Relaxed surfaces of Ni6Ga2Zn3Rh (P1)

Miller indices refer to the conventional cell with roughly a = 5.0 Å, b = 5.4 Å, c = 6.3 Å, alpha = 89.8°, beta = 82.7°, gamma = 122.5°. A slab's termination, or an adsorbate's site, needn't be the most stable one. Unless it was free, the lattice is the bulk crystal's, which may come from another functional.

A (001) slab (4 Ga, 12 Ni, 2 Rh and 6 Zn atoms), relaxed in r2SCAN with the first 8 atoms held:
24
Lattice="5.0096 0 0 2.0894 4.5559 0 0 0 24.6941" pbc="T T F"
Zn 2.252 1.555 11.277
Rh 4.769 1.559 11.314
Zn 5.811 3.846 11.317
Ni 3.282 3.859 11.324
Ni 2.802 0.304 13.371
Ni 1.284 2.602 13.432
Zn 3.745 2.583 13.398
Ga 0.323 0.315 13.454
Zn 2.846 1.949 7.068
Ga 6.483 4.254 7.142
Ni 5.357 1.987 7.345
Ni 3.968 4.208 7.283
Ni 0.812 0.575 9.221
Ni 3.313 0.622 9.18
Ni 1.793 2.883 9.237
Ga 4.266 2.931 9.278
Ni 1.689 1.187 15.388
Ni 4.163 1.2 15.429
Ga 5.192 3.533 15.399
Ni 2.671 3.464 15.485
Rh 5.648 2.188 17.4
Ni 4.175 4.434 17.37
Zn 3.129 2.13 17.597
Zn 6.713 4.468 17.653

A (201) slab (10 Ga, 30 Ni, 5 Rh and 15 Zn atoms), relaxed in r2SCAN with the first 12 atoms held:
60
Lattice="5.4114 0 0 -2.6442 12.5908 0 0 0 22.8603" pbc="T T F"
Ni 1.282 1.039 11.324
Zn -0.003 11.582 11.342
Ni 4.005 1.098 11.378
Zn 2.614 3.147 11.415
Ni 1.289 5.241 11.351
Rh 4.028 5.253 11.36
Ni 0.025 7.394 11.371
Ga 2.61 7.356 11.356
Zn 2.697 11.545 11.363
Ga -0.032 3.11 11.536
Ni -1.406 9.416 11.468
Ni 1.348 9.483 11.494
Zn -0.083 2.488 7.086
Ga -0.081 6.732 7.119
Zn 0.02 10.925 7.059
Zn 2.669 10.894 7.068
Rh 1.331 4.6 7.236
Ga 2.667 2.451 7.256
Ni 4 4.59 7.308
Ni 2.724 6.762 7.339
Ni 4.006 0.409 7.37
Ni 1.296 0.453 7.376
Ni 1.294 8.79 7.425
Ni -1.338 8.819 7.458
Rh -1.351 11.182 9.227
Ni 1.322 11.177 9.24
Ga -0.105 0.732 9.332
Ni 2.691 0.754 9.345
Ni 1.275 2.766 9.338
Zn -0.026 4.904 9.287
Zn 2.654 4.93 9.288
Ni -1.364 7.03 9.327
Ni 1.296 6.99 9.28
Ni 4.024 2.826 9.375
Zn 2.648 9.097 9.379
Ga -0.001 9.07 9.48
Ni -0.013 1.43 13.424
Ga 2.588 1.382 13.366
Zn -0.022 5.605 13.427
Zn 2.655 5.58 13.44
Ni -1.379 7.67 13.404
Zn -0.058 9.768 13.448
Ni 3.988 3.471 13.538
Ni 1.305 7.72 13.476
Ga 2.696 9.73 13.518
Ni -1.383 11.897 13.488
Rh 1.354 11.905 13.516
Ni 1.319 3.512 13.559
Ni 3.945 1.661 15.329
Ni 1.347 1.681 15.38
Ni 4.006 5.843 15.432
Ni 2.728 7.963 15.439
Ni -1.385 10.068 15.447
Rh 1.328 5.854 15.504
Ni 1.317 9.996 15.453
Ga -0.089 7.956 15.638
Zn 2.733 12.237 15.646
Zn -0.075 3.695 15.652
Ga 2.668 3.718 15.738
Zn -0.03 12.141 15.709

A (-221) slab (10 Ga, 30 Ni, 5 Rh and 15 Zn atoms), relaxed in r2SCAN with the first 12 atoms held:
60
Lattice="5.0121 0 0 -1.172 13.608 0 0 0 22.7726" pbc="T T F"
Ga 0.674 2.792 11.32
Ni 2.535 9.621 11.339
Ni -0.972 11.891 11.342
Zn 4.245 0.565 11.357
Ni 3.165 2.793 11.403
Rh -0.395 5.092 11.377
Zn 2.118 5.092 11.37
Ni 1.189 7.414 11.372
Ga 3.722 7.467 11.435
Ni 0.041 9.61 11.438
Zn 1.517 11.858 11.384
Ni 1.781 0.579 11.453
Zn 0.049 3.214 7.088
Zn -0.622 9.931 7.09
Zn 1.023 12.255 7.092
Ga 3.576 0.908 7.177
Rh 2.539 3.207 7.242
Ga 1.692 5.602 7.154
Ni 1.948 9.925 7.317
Ni 1.072 0.921 7.364
Ni 4.164 5.529 7.357
Ni 3.059 7.736 7.351
Ni 0.535 7.753 7.365
Ni 3.533 12.335 7.427
Ni 1.068 4.136 9.225
Rh 0.462 10.96 9.245
Ni 4.606 1.884 9.273
Zn 3.566 4.101 9.304
Zn 0.152 6.414 9.321
Ga 1.56 8.657 9.327
Ni 4.043 8.676 9.328
Zn 2.988 10.95 9.316
Ni 2.055 13.275 9.33
Ni 2.124 1.884 9.358
Ni 2.672 6.439 9.377
Ga -0.402 13.326 9.39
Ga 3.629 10.541 13.336
Ni 1.631 3.745 13.422
Zn 0.651 6.022 13.449
Zn 2.168 8.304 13.425
Zn 0.079 12.849 13.415
Ni 0.275 1.544 13.467
Ga 2.767 1.591 13.479
Ni 4.142 3.736 13.465
Ni 3.179 6.029 13.452
Ni -0.29 8.321 13.545
Ni 1.116 10.523 13.46
Rh 2.595 12.854 13.493
Ni -0.444 11.501 15.341
Ni 2.214 0.189 15.425
Ni 3.728 2.442 15.449
Ni 0.189 4.654 15.394
Ni 3.246 9.332 15.395
Ga 2.719 4.669 15.508
Rh 1.682 7.013 15.501
Ni 2.042 11.497 15.479
Zn 4.186 6.996 15.645
Zn 4.721 0.147 15.71
Zn 1.189 2.412 15.664
Ga 0.756 9.391 15.675

A (02-1) slab (10 Ga, 30 Ni, 5 Rh and 15 Zn atoms), relaxed in r2SCAN with the first 12 atoms held:
60
Lattice="5.0096 0 0 1.2366 13.653 0 0 0 22.6934" pbc="T T F"
Ni 1.598 2.583 11.333
Zn 4.127 2.594 11.323
Ni 5.128 4.869 11.309
Rh 2.244 9.427 11.317
Zn 4.737 9.462 11.329
Ni 5.809 11.731 11.347
Ni 3.324 11.752 11.308
Ga 0.729 0.224 11.361
Ni 3.208 0.305 11.385
Ga 2.623 4.855 11.375
Zn 1.219 7.106 11.375
Ni 3.768 7.067 11.378
Zn 2.071 4.524 7.046
Ga 3.744 2.141 7.126
Zn 4.199 9.045 7.089
Zn 2.632 11.383 7.053
Ga 5.589 6.755 7.183
Ni 0.068 0.023 7.287
Ni 2.538 0.005 7.339
Ni 1.18 2.222 7.347
Ni 4.588 4.53 7.27
Ni 3.102 6.762 7.31
Rh 5.142 11.402 7.257
Ni 1.719 8.964 7.365
Rh 3.085 3.56 9.206
Ni 3.657 10.348 9.208
Ni 2.223 12.625 9.243
Zn 2.088 1.243 9.341
Ni 4.619 1.195 9.333
Zn 0.579 3.586 9.278
Ni 1.642 5.846 9.278
Ni 4.182 5.861 9.277
Ga 2.817 8.01 9.314
Ni 5.269 8.071 9.312
Zn 1.183 10.38 9.261
Ga 4.718 12.632 9.344
Ni 1.223 3.974 13.344
Rh 0.186 1.636 13.42
Zn 2.671 1.667 13.373
Ni 3.714 3.965 13.415
Ga 4.831 6.118 13.41
Ni 0.783 8.441 13.434
Zn 3.289 8.457 13.382
Ga 1.778 10.734 13.385
Ni 4.29 10.766 13.371
Zn 5.362 12.98 13.421
Ni 2.321 6.186 13.488
Ni 2.919 12.956 13.462
Ni 2.21 2.962 15.318
Ni 2.856 9.864 15.344
Ni 3.689 0.643 15.411
Ni 0.768 5.179 15.385
Rh 4.302 7.503 15.404
Ni 5.361 9.84 15.362
Ni 1.496 12.051 15.382
Ga 4.719 2.977 15.533
Zn 1.228 0.655 15.604
Zn 3.216 5.195 15.634
Zn 1.78 7.592 15.633
Ga 4.034 11.974 15.607
